Relaxed structures from a DFT study of the I2 stacking fault on (0001) in a random hcp Ti0.917Al0.083 alloy

They can include metastable forms and reference structures, such as a clean host or a free molecule. Learned potentials proposed many of the starting structures, and made any amorphous part.

The alloy (Al6Ti66), relaxed in r2SCAN:
72
Lattice="8.7496 -5.0516 0 0 10.1031 0 1.4583 0.8419 14.0142" pbc="T T T"
Ti 5.833 -1.72 1.149
Ti 8.86 -1.656 1.146
Ti 8.722 3.344 1.147
Ti 2.959 3.358 1.126
Al 5.822 3.378 1.141
Ti 1.524 5.892 1.114
Ti 2.838 8.458 1.149
Ti 1.371 0.818 1.174
Ti 4.356 0.845 1.157
Ti 7.307 0.859 1.164
Ti 4.42 5.951 1.164
Ti 7.262 5.978 1.164
Ti 8.737 -3.348 3.529
Ti 4.393 -0.892 3.466
Ti 7.325 -0.879 3.46
Ti 2.841 1.661 3.503
Ti 5.824 1.692 3.457
Ti 8.796 1.673 3.514
Ti 4.397 4.19 3.482
Ti 7.232 4.173 3.45
Ti 1.52 4.271 3.469
Al 5.842 6.719 3.477
Ti 2.945 6.794 3.506
Ti 1.424 9.296 3.511
Ti 5.931 -1.721 5.764
Ti 8.827 -1.646 5.802
Al 1.443 0.834 5.821
Ti 4.362 0.8 5.77
Ti 7.296 0.829 5.79
Ti 2.903 3.323 5.786
Ti 5.81 3.316 5.794
Ti 8.692 3.417 5.781
Ti 1.516 5.932 5.82
Ti 4.378 5.942 5.837
Ti 7.274 5.861 5.784
Ti 2.902 8.444 5.844
Ti 8.739 -3.373 8.141
Ti 4.464 -0.84 8.105
Ti 2.918 1.625 8.122
Ti 5.809 1.685 8.132
Ti 8.772 1.738 8.126
Ti 1.442 4.197 8.139
Ti 4.319 4.22 8.114
Al 2.928 6.741 8.146
Ti 5.817 6.76 8.11
Ti 1.431 9.25 8.125
Ti 7.341 -0.841 8.156
Ti 7.26 4.199 8.152
Ti 1.468 0.798 10.428
Ti 8.76 -1.685 10.484
Ti 5.872 -1.646 10.462
Ti 4.389 0.812 10.485
Ti 7.317 0.922 10.46
Ti 2.91 3.32 10.48
Ti 5.777 3.403 10.499
Ti 8.71 3.412 10.526
Ti 1.454 5.879 10.455
Al 4.366 5.895 10.457
Ti 7.261 5.905 10.47
Ti 2.936 8.415 10.459
Al 7.294 -2.524 12.827
Ti 2.898 -0.049 12.785
Ti 5.844 -0.027 12.82
Ti 8.752 0.002 12.813
Ti 1.429 2.527 12.821
Ti 2.936 5.041 12.762
Ti 5.815 5.026 12.828
Ti 8.736 5.064 12.839
Ti 1.449 7.56 12.832
Ti 4.396 7.568 12.79
Ti 4.32 2.447 12.871
Ti 7.264 2.554 12.851
